Relaxed surfaces of AsZr2N2 (P-3m1)

Miller indices refer to the conventional cell with roughly a = 3.6 Å, c = 6.5 Å. A slab's termination, or an adsorbate's site, needn't be the most stable one. Unless it was free, the lattice is the bulk crystal's, which may come from another functional.

A (0001) slab with N2Zr2 beyond the crystal's formula (1 As, 4 N and 4 Zr atoms), relaxed in r2SCAN:
9
Lattice="3.5873 0 0 -1.7936 3.1067 0 0 0 24.6585" pbc="T T F"
N 1.794 1.036 7.383
Zr 0 2.071 7.692
N 0 2.071 9.747
Zr 1.794 1.036 10.462
As 0 0 12.329
Zr 0 2.071 14.197
N 1.794 1.036 14.911
Zr 1.794 1.036 16.966
N 0 2.071 17.275

A (0001) slab (4 As, 8 N and 8 Zr atoms), relaxed in r2SCAN with the first 10 atoms held:
20
Lattice="3.5873 0 0 0 6.2134 0 0 0 28.994" pbc="T T F"
N 0 2.071 11.886
N 1.794 5.178 11.886
Zr 1.794 1.036 12.329
Zr 0 4.142 12.329
As 0 0 14.497
As 1.794 3.107 14.497
Zr 0 2.071 16.665
Zr 1.794 5.178 16.665
N 1.794 1.036 17.108
N 0 4.142 17.108
As 0 0.277 7.563
Zr 1.794 5.256 9.622
Zr 0 2.025 9.738
N 0 4.099 9.932
N 1.794 1.075 10.139
N 0 2.031 18.855
N 1.794 5.221 19.062
Zr 1.794 1.082 19.256
Zr 0 4.064 19.372
As 1.794 2.83 21.43
